Crystal record: Sc2Pt8P (P4/mmm)

This crystal was derived from Sc2Pt8As (P4/mmm; itself a constructed crystal) by replacing As by P.

Method
The geometry is from r2SCAN (VASP, 450 eV cutoff) under symmetry constraints. Values from PBEsol (VASP) and the machine-learned potential SevenNet-l3i5 follow a separate relaxation.

Computing times, on virtual CPUs of a shared Intel Xeon server
Method | k-points | One run
r2SCAN (VASP) | 9×9×3 | 3.7 min on 2 CPUs
PBEsol (VASP) | 9×9×3 | 3.9 min on 1 CPU
TPSS (VASP) | 9×9×3 | 5.7 min on 2 CPUs
OFR2 (VASP) | 9×9×3 | 2.9 min on 2 CPUs
SevenNet-l3i5 | n/a | under 1 s on 1 CPU
One run is the wall time to compute the 11-atom cell from scratch, at fixed geometry with those k-points, plus any analysis of its bands, orbitals and charges, which differs between methods.

The formation energy's elemental references include orthorhombic P. The density of states is a broadened average over interpolated bands, and can be 20% or more from the value at the Fermi level itself.

Structure
data_Sc2Pt8P
_symmetry_space_group_name_H-M 'P4/mmm'
_symmetry_Int_Tables_number 123
_cell_length_a 3.959
_cell_length_b 3.959
_cell_length_c 10.995
_cell_angle_alpha 90
_cell_angle_beta 90
_cell_angle_gamma 90
loop_
_atom_site_label
_atom_site_fract_x
_atom_site_fract_y
_atom_site_fract_z
Sc1 0 0 0.3172
P1 0.5 0.5 0
Pt1 0 0.5 0.5
Pt2 0.5 0.5 0.3174
Pt3 0 0.5 0.1314

Stability
At 0 K, SevenNet-l3i5 finds no imaginary vibration in a supercell of 44 atoms.

Properties
Method | Formation energy (eV/atom) | Volume per atom (Å³) | Bulk modulus (GPa) | Density of states within 0.4 eV of E_F (states/eV per atom)
r2SCAN | −0.999 | 15.67 | n/a | 0.37
PBEsol | −0.949 | 15.35 | n/a | 0.38
SevenNet-l3i5 | −0.918 | 15.97 | 193 | n/a

It has no band gap in r2SCAN, and the states at the Fermi level are mainly Pt d.